Relaxed point defects in N3Ti4In2 (R-3m)

Each is one defect in a periodic cell, named by the atoms that it adds and removes. Nearby atoms may have rearranged, and its site needn't be the most stable one. Unless it was free, the lattice is the bulk crystal's, which may come from another functional.

One In vacancy (In23N36Ti48), relaxed in r2SCAN:
107
Lattice="-9.1578 -5.2873 0 -9.1578 5.2873 0 -4.5789 -6.1685 -14.6738" pbc="T T T"
Ti -18.316 -7.048 -13.457
Ti -19.839 -4.4 -13.45
Ti -16.791 -4.398 -13.452
Ti -10.689 -4.407 -13.452
Ti -7.625 -4.407 -13.45
Ti -12.215 -1.768 -13.451
Ti -13.733 -9.694 -13.443
Ti -15.258 -7.054 -13.448
Ti -12.21 -7.049 -13.446
Ti -9.156 -7.045 -13.446
Ti -13.739 -4.407 -13.445
Ti -15.262 -1.764 -13.449
N -16.782 -7.935 -12.254
N -18.316 -5.277 -12.256
N -10.693 -2.647 -12.255
N -13.737 -7.932 -12.24
N -10.683 -7.93 -12.24
N -21.36 -5.292 -12.232
N -15.271 -5.29 -12.232
N -12.213 -5.285 -12.241
N -9.158 -5.278 -12.233
N -6.105 -5.286 -12.241
N -16.791 -2.642 -12.241
N -13.736 -2.644 -12.241
Ti -16.791 -6.167 -11.186
Ti -9.158 -3.521 -11.186
Ti -10.683 -0.881 -11.185
Ti -12.214 -8.804 -11.148
Ti -13.73 -6.168 -11.148
Ti -10.689 -6.173 -11.149
Ti -7.628 -6.173 -11.147
Ti -18.316 -3.53 -11.147
Ti -15.26 -3.515 -11.148
Ti -12.204 -3.519 -11.147
Ti -6.112 -3.52 -11.147
Ti -13.744 -0.881 -11.147
In -9.159 -7.055 -8.776
In -12.212 -7.047 -8.772
In -16.851 -4.511 -8.793
In -13.732 -4.402 -8.776
In -4.585 -4.401 -8.776
In -10.622 -4.297 -8.793
In -7.695 -4.301 -8.791
In -15.265 -1.762 -8.769
In -12.093 -1.759 -8.79
In -6.229 -1.76 -8.791
In -10.625 0.779 -8.793
In -12.212 -7.05 -5.937
In -16.797 -4.426 -5.94
In -13.737 -4.404 -5.934
In -10.671 -4.391 -5.94
In -7.645 -4.394 -5.94
In -18.316 -1.764 -5.934
In -15.265 -1.763 -5.935
In -12.192 -1.757 -5.938
In -6.125 -1.757 -5.941
In -13.739 0.881 -5.931
In -10.68 0.862 -5.94
In -9.161 -1.762 -5.819
Ti -12.208 -5.285 -3.553
Ti -9.158 -5.285 -3.55
Ti -16.791 -2.648 -3.552
Ti -13.733 -2.644 -3.55
Ti -4.582 -2.642 -3.551
Ti -15.265 0.002 -3.551
Ti -6.108 -0.002 -3.55
Ti -10.683 2.64 -3.552
Ti -10.685 -2.646 -3.523
Ti -7.629 -2.645 -3.525
Ti -12.207 -0.001 -3.548
Ti -9.158 0.002 -3.524
N -16.79 -0.882 -2.458
N -13.737 -0.88 -2.459
N -4.577 -0.879 -2.457
N -1.525 -0.883 -2.458
N -12.211 1.764 -2.457
N -6.103 1.762 -2.458
N -12.213 -3.527 -2.447
N -9.157 -3.526 -2.439
N -6.102 -3.526 -2.448
N -10.684 -0.881 -2.439
N -7.63 -0.88 -2.44
N -9.158 1.767 -2.447
Ti -15.262 -1.761 -1.252
Ti -13.737 0.881 -1.252
Ti -10.684 -4.41 -1.24
Ti -7.631 -4.409 -1.242
Ti -12.214 -1.76 -1.245
Ti -9.157 -1.762 -1.234
Ti -6.103 -1.76 -1.241
Ti -3.052 -1.76 -1.248
Ti -10.687 0.884 -1.241
Ti -7.63 0.883 -1.241
Ti -4.578 0.883 -1.248
Ti -9.159 3.524 -1.248
N -9.159 -5.286 -0.011
N -13.738 -2.645 -0.016
N -10.683 -2.646 -0.008
N -7.631 -2.644 -0.007
N -4.577 -2.639 -0.013
N -15.264 0 -0.016
N -12.209 0.002 -0.015
N -9.156 0.004 -0.007
N -6.104 -0.001 -0.011
N -3.053 -0.003 -0.012
N -10.683 2.647 -0.012
N -7.633 2.644 -0.013
